Relaxed surfaces of TiGeNi (F-43m)

Miller indices refer to the conventional cell with roughly a = 5.6 Å. A slab's termination, or an adsorbate's site, needn't be the most stable one. Unless it was free, the lattice is the bulk crystal's, which may come from another functional.

A (111) slab (5 Ge, 5 Ni and 5 Ti atoms), relaxed in PBEsol with the first 5 atoms held:
15
Lattice="3.9542 0 0 -1.9771 3.4245 0 0 0 29.2288" pbc="T T F"
Ti 0 2.283 12.193
Ge 0 0 13.807
Ni 0 2.283 14.614
Ti 1.977 1.141 15.422
Ge 0 2.283 17.036
Ge 0 2.283 7.63
Ni 1.977 1.141 8.163
Ti 0 0 8.952
Ge 1.977 1.141 10.592
Ni 0 0 11.391
Ni 1.977 1.141 17.842
Ti 0 0 18.657
Ge 1.977 1.141 20.273
Ni 0 0 21.116
Ti 0 2.283 21.771

A (100) slab (12 Ge, 12 Ni and 12 Ti atoms), relaxed in PBEsol:
36
Lattice="5.5921 0 0 0 5.5921 0 0 0 31.4764" pbc="T T F"
Ni 1.398 4.194 7.539
Ge 2.825 0.029 8.701
Ge 5.563 2.767 8.701
Ti 5.535 0.057 8.779
Ti 2.853 2.739 8.779
Ni 1.398 1.398 10.162
Ni 4.194 4.194 10.162
Ti 2.796 0 11.544
Ge 5.591 0.001 11.546
Ti 0 2.796 11.544
Ge 2.797 2.795 11.546
Ni 4.194 1.398 12.94
Ni 1.398 4.194 12.939
Ti 0 0 14.339
Ge 2.796 0 14.341
Ge 0 2.796 14.341
Ti 2.796 2.796 14.339
Ni 1.398 1.398 15.738
Ni 4.194 4.194 15.738
Ge 0 0 17.135
Ti 2.796 0 17.137
Ti 0 2.796 17.137
Ge 2.796 2.796 17.135
Ni 4.194 1.398 18.537
Ni 1.398 4.194 18.537
Ti 0 0 19.933
Ge 0.001 2.797 19.93
Ti 2.796 2.796 19.933
Ge 2.795 5.591 19.93
Ni 1.398 1.398 21.315
Ni 4.194 4.194 21.315
Ti 0.057 2.853 22.698
Ti 2.739 5.535 22.698
Ge 2.767 2.825 22.775
Ge 0.029 5.563 22.775
Ni 4.194 1.398 23.937

A (110) slab (8 Ge, 8 Ni and 8 Ti atoms), relaxed in PBEsol:
24
Lattice="3.9542 0 0 0 5.5921 0 0 0 28.5398" pbc="T T F"
Ni 1.977 1.373 7.431
Ge 0 2.706 7.388
Ti 0 5.562 7.391
Ge 1.977 0.004 9.332
Ti 1.977 2.812 9.323
Ni 0 4.23 9.321
Ti 0 0.021 11.303
Ni 1.977 1.407 11.308
Ge 0 2.811 11.306
Ge 1.977 0.013 13.284
Ti 1.977 2.811 13.282
Ni 0 4.21 13.281
Ti 0 0.014 15.258
Ni 1.977 1.414 15.259
Ge 0 2.81 15.256
Ge 1.977 0.015 17.234
Ti 1.977 2.817 17.237
Ni 0 4.203 17.232
Ti 0 0.016 19.216
Ni 1.977 1.434 19.219
Ge 0 2.8 19.208
Ti 1.977 2.766 21.149
Ni 0 4.169 21.109
Ge 1.977 5.502 21.151

A (511) slab (10 Ge, 10 Ni and 10 Ti atoms), relaxed in PBEsol with the first 12 atoms held:
30
Lattice="3.9542 0 0 -1.9771 10.2734 0 0 0 24.924" pbc="T T F"
Ge 1.977 1.902 10.579
Ni 1.977 7.99 10.848
Ti 0 3.805 11.117
Ge 1.977 5.707 11.655
Ni 0 1.522 11.924
Ti 0 7.61 12.193
Ge 1.977 9.512 12.731
Ni 0 5.327 13
Ti 1.977 1.141 13.269
Ge 0 3.044 13.807
Ni 0 9.132 14.076
Ti 1.977 4.946 14.345
Ge 0 1.138 7.602
Ni 0 6.792 7.745
Ti 1.977 2.798 7.825
Ge 0 4.534 8.405
Ni 1.977 0.475 8.68
Ti 1.977 6.457 9.024
Ge 0 8.441 9.435
Ni 1.977 4.177 9.795
Ti 1.977 10.251 10.041
Ge 0 6.871 14.876
Ni 1.977 2.641 15.123
Ti 1.977 8.771 15.432
Ge 1.977 0.394 16.032
Ni 1.977 6.486 16.236
Ti 0 2.377 16.478
Ge 1.977 4.12 17.042
Ni 0 0.031 17.226
Ti 0 5.772 17.31

A (100) slab (6 Ge, 6 Ni and 6 Ti atoms), relaxed in PBEsol with the first 9 atoms held:
18
Lattice="3.9542 0 0 0 3.9542 0 0 0 30.0784" pbc="T T F"
Ni 1.977 0 11.544
Ti 0 0 12.942
Ge 1.977 1.977 12.942
Ni 0 1.977 14.34
Ge 0 0 15.738
Ti 1.977 1.977 15.738
Ni 1.977 0 17.136
Ti 0 0 18.534
Ge 1.977 1.977 18.534
Ge 1.977 1.977 7.322
Ti 0 0 7.379
Ni 0 1.977 8.766
Ge 0 0 10.145
Ti 1.977 1.977 10.158
Ni 0 1.977 19.92
Ti 1.977 1.977 21.288
Ge 0 0 21.383
Ni 1.977 0 22.619

A (331) slab (10 Ge, 10 Ni and 10 Ti atoms), relaxed in PBEsol with the first 12 atoms held:
30
Lattice="3.9542 0 0 1.9771 8.6181 0 0 0 26.8878" pbc="T T F"
Ge 3.954 3.629 11.199
Ni 1.977 2.268 11.519
Ti 3.954 0.907 11.84
Ge 1.977 6.804 12.482
Ni 3.954 5.443 12.802
Ti 1.977 4.082 13.123
Ge 1.977 1.361 13.765
Ni 0 0 14.085
Ti 3.954 7.257 14.406
Ge 3.954 4.536 15.048
Ni 1.977 3.175 15.368
Ti 3.954 1.814 15.689
Ge 3.954 2.469 7.596
Ni 1.977 1.267 7.779
Ti 1.977 8.469 8.061
Ge 1.977 5.825 8.681
Ni 3.954 4.511 8.911
Ti 1.977 3.179 9.238
Ge 1.977 0.425 9.946
Ni 1.977 7.702 10.25
Ti 3.954 6.334 10.546
Ge 1.977 7.726 16.344
Ni 3.954 6.378 16.647
Ti 1.977 4.996 16.951
Ge 1.977 2.218 17.611
Ni 3.954 0.885 17.973
Ti 3.954 8.122 18.262
Ge 3.954 5.374 18.871
Ni 1.977 4.048 19.116
Ti 3.954 2.758 19.403

A (210) slab (20 Ge, 20 Ni and 20 Ti atoms), relaxed in PBEsol:
60
Lattice="5.5921 0 0 0 12.5044 0 0 0 27.2044" pbc="T T F"
Ni 4.119 1.914 7.476
Ge 2.744 0.003 7.904
Ge 0.001 6.32 8.002
Ti 5.58 0.112 8.082
Ti 2.656 6.479 8.13
Ni 1.419 4.443 8.633
Ni 4.206 10.683 8.633
Ge 0.027 2.577 9.195
Ti 0.08 8.687 9.209
Ge 2.833 8.812 9.205
Ti 2.786 2.484 9.278
Ni 1.37 0.631 9.876
Ni 4.177 6.891 9.891
Ti 2.818 11.261 10.441
Ti 0.021 5.004 10.465
Ge 2.82 5.004 10.468
Ge 0.024 11.225 10.458
Ni 4.197 3.131 11.108
Ni 1.404 9.38 11.1
Ge 2.798 1.246 11.741
Ti 5.584 1.258 11.73
Ge 0.006 7.509 11.732
Ti 2.792 7.509 11.743
Ni 1.409 5.629 12.346
Ni 4.208 11.877 12.34
Ge 0.009 3.755 12.976
Ti 2.8 3.752 12.978
Ti 0.011 10.006 12.976
Ge 2.805 10.011 12.974
Ni 1.403 1.872 13.602
Ni 4.199 8.131 13.603
Ge 2.806 6.248 14.228
Ti 0.004 6.251 14.227
Ge 0.009 12.497 14.231
Ti 2.807 12.501 14.229
Ni 4.205 4.375 14.858
Ni 1.412 10.631 14.865
Ge 2.802 2.495 15.473
Ti 5.588 2.494 15.461
Ti 2.788 8.746 15.474
Ge 0.002 8.757 15.463
Ni 4.2 0.623 16.105
Ni 1.401 6.872 16.097
Ge 0.024 5 16.737
Ti 2.817 5 16.74
Ge 2.82 11.283 16.747
Ti 0.022 11.247 16.764
Ni 1.381 3.113 17.313
Ni 4.166 9.372 17.329
Ti 5.582 7.52 17.926
Ge 0.037 1.191 17.999
Ti 2.876 1.317 17.995
Ge 2.823 7.426 18.009
Ni 4.216 5.561 18.572
Ni 1.41 11.825 18.571
Ti 5.452 3.525 19.074
Ti 2.784 9.891 19.122
Ge 2.797 3.684 19.202
Ge 5.54 10 19.301
Ni 1.323 8.09 19.729

A (311) slab (9 Ge, 9 Ni and 9 Ti atoms), relaxed in PBEsol with the first 12 atoms held:
27
Lattice="3.9542 0 0 -1.9771 6.5574 0 0 0 29.4533" pbc="T T F"
Ti 1.977 0.596 11.987
Ni 0 4.769 12.408
Ge 0 2.384 12.83
Ti 1.977 4.173 13.673
Ni 1.977 1.788 14.094
Ge 0 5.961 14.516
Ti 0 1.192 15.359
Ni 1.977 5.365 15.78
Ge 1.977 2.981 16.202
Ti 0 4.769 17.045
Ni 0 2.384 17.467
Ge 0 0 17.888
Ni 1.977 0.633 7.467
Ge 0 4.915 7.9
Ti 0 0.054 8.638
Ni 1.977 4.232 9
Ge 1.977 1.863 9.47
Ti 0 3.574 10.285
Ni 0 1.192 10.741
Ge 1.977 5.362 11.143
Ti 1.977 1.795 18.711
Ni 0 5.957 19.137
Ge 0 3.615 19.575
Ti 1.977 5.441 20.481
Ni 1.977 3.012 20.833
Ge 1.977 0.561 21.256
Ti 0 2.157 21.791

A (310) slab (12 Ge, 12 Ni and 12 Ti atoms), relaxed in PBEsol:
36
Lattice="5.5921 0 0 0 8.8419 0 0 0 24.4261" pbc="T T F"
Ge 0.008 6.288 7.385
Ni 4.201 1.763 7.456
Ti 2.631 6.423 7.472
Ge 2.774 0.045 8.198
Ni 1.417 4.481 8.25
Ti 0.054 8.807 8.268
Ti 2.812 2.633 9.144
Ge 0.052 2.677 9.068
Ni 4.162 7.102 9.152
Ni 1.398 0.885 10.03
Ti 0.018 5.297 9.975
Ge 2.818 5.297 9.984
Ni 4.202 3.534 10.873
Ge 0.001 7.958 10.896
Ti 2.791 7.967 10.907
Ti 0.002 1.775 11.778
Ge 2.803 1.771 11.786
Ni 1.408 6.184 11.754
Ge 0.007 4.419 12.64
Ti 2.798 4.415 12.648
Ni 4.204 0.005 12.672
Ge 2.797 7.073 13.53
Ti 5.587 7.064 13.519
Ni 1.406 2.656 13.553
Ge 0.021 0.892 14.442
Ni 4.194 5.304 14.396
Ti 2.814 0.893 14.451
Ti 0.016 3.557 15.282
Ni 1.365 7.929 15.274
Ge 2.848 3.513 15.358
Ni 4.213 1.709 16.176
Ge 5.57 6.145 16.228
Ti 2.85 6.224 16.158
Ni 1.405 4.426 16.97
Ti 5.427 8.608 16.954
Ge 2.804 8.743 17.041

A (210) slab (10 Ge, 10 Ni and 10 Ti atoms), relaxed in PBEsol with the first 12 atoms held:
30
Lattice="5.5921 0 0 -2.7961 6.2522 0 0 0 26.5792" pbc="T T F"
Ti 0 1.25 11.101
Ge 2.796 1.25 11.101
Ni 1.398 5.627 11.727
Ge 0 3.751 12.352
Ti 2.796 3.751 12.352
Ni 1.398 1.876 12.977
Ge 0 0 13.602
Ti 2.796 0 13.602
Ni -1.398 4.377 14.227
Ti 0 2.501 14.853
Ge 2.796 2.501 14.853
Ni 4.194 0.625 15.478
Ge 2.782 0.071 7.372
Ti 5.422 0.245 7.516
Ni 1.398 4.443 8.016
Ti 2.864 2.433 8.586
Ge 0.03 2.565 8.58
Ni 1.373 0.634 9.261
Ti 0.02 4.998 9.835
Ge 2.815 4.985 9.831
Ni 4.189 3.124 10.472
Ge 0.012 5.017 16.11
Ti 2.809 5 16.132
Ni 1.37 3.13 16.716
Ti 2.789 1.275 17.312
Ge 0.027 1.188 17.386
Ni -1.374 5.582 17.958
Ti 0.003 3.667 18.522
Ge 2.771 3.752 18.67
Ni 4.131 1.84 19.112

A (531) slab (11 Ge, 11 Ni and 11 Ti atoms), relaxed in PBEsol with the first 12 atoms held:
33
Lattice="6.8489 0 0 -1.1415 6.7531 0 0 0 24.8614" pbc="T T F"
Ti 3.424 5.21 10.895
Ni 3.424 0.579 11.131
Ge 2.283 2.701 11.367
Ti 1.141 0.193 11.84
Ni 0 2.315 12.076
Ge 5.707 4.438 12.313
Ti 4.566 1.929 12.785
Ni 3.424 4.052 13.021
Ge 2.283 6.174 13.258
Ti 1.141 3.666 13.73
Ni 0 5.788 13.967
Ge 0 1.158 14.203
Ni 2.358 0.312 7.502
Ge 1.155 2.284 7.724
Ti 5.713 6.625 8.144
Ni 5.741 2.067 8.329
Ge 4.566 4.21 8.497
Ti 3.452 1.755 9.031
Ni 2.28 3.838 9.187
Ge 1.164 5.921 9.521
Ti -0.015 3.456 9.924
Ni 5.71 5.596 10.205
Ge 5.705 0.948 10.427
Ti 4.558 5.394 14.671
Ni 4.555 0.798 14.883
Ge 3.398 2.855 15.172
Ti 2.289 0.293 15.685
Ni 1.137 2.484 15.864
Ge -0.065 4.618 16.1
Ti 5.713 2.076 16.509
Ni 4.526 4.246 16.722
Ge 3.417 6.423 17.032
Ti 2.173 4.193 17.183

A (221) slab (11 Ge, 11 Ni and 11 Ti atoms), relaxed in PBEsol with the first 13 atoms held:
33
Lattice="3.9542 0 0 0 11.8627 0 0 0 24.9522" pbc="T T F"
Ni 0 11.204 10.612
Ge 0 3.954 11.078
Ti 1.977 9.886 11.078
Ni 1.977 2.636 11.544
Ti 0 1.318 12.01
Ge 1.977 7.249 12.01
Ni 0 5.931 12.476
Ti 1.977 4.613 12.942
Ge 0 10.545 12.942
Ni 1.977 9.227 13.408
Ge 1.977 1.977 13.874
Ti 0 7.908 13.874
Ni 0 0.659 14.34
Ge 0 2.412 7.597
Ni 1.977 1.221 7.911
Ti 0 11.714 8.359
Ge 1.977 5.805 8.559
Ni 0 4.557 8.739
Ti 1.977 3.231 9.174
Ge 0 9.178 9.259
Ni 1.977 7.911 9.65
Ti 0 6.621 10.116
Ge 1.977 0.632 10.176
Ge 0 5.233 14.818
Ti 1.977 11.198 14.787
Ni 1.977 3.916 15.31
Ti 0 2.597 15.73
Ge 1.977 8.531 15.734
Ni 0 7.226 16.228
Ti 1.977 5.927 16.559
Ge 0 11.771 16.653
Ni 1.977 10.491 17.052
Ti 0 9.239 17.468

A (211) slab (10 Ge, 10 Ni and 10 Ti atoms), relaxed in PBEsol with the first 9 atoms held:
30
Lattice="3.9542 0 0 0 9.6859 0 0 0 26.1149" pbc="T T F"
Ni 0 0.807 11.916
Ti 0 3.229 11.916
Ge 0 8.072 11.916
Ti 1.977 0 13.057
Ge 1.977 4.843 13.057
Ni 1.977 7.264 13.057
Ge 0 1.614 14.199
Ni 0 4.036 14.199
Ti 0 6.457 14.199
Ge 0 1.921 7.709
Ni 1.977 0.953 8.516
Ti 1.977 3.44 8.482
Ge 1.977 8.246 8.736
Ti 0 0.039 9.616
Ge 0 4.876 9.645
Ni 0 7.305 9.602
Ge 1.977 1.647 10.785
Ni 1.977 4.034 10.789
Ti 1.977 6.436 10.754
Ni 1.977 0.805 15.331
Ti 1.977 3.218 15.338
Ge 1.977 8.072 15.346
Ti 0 9.685 16.447
Ge 0 4.865 16.477
Ni 0 7.275 16.529
Ni 1.977 4.061 17.636
Ti 1.977 6.458 17.551
Ge 1.977 1.56 17.66
Ti 0 3.173 18.557
Ni 0 0.794 18.651
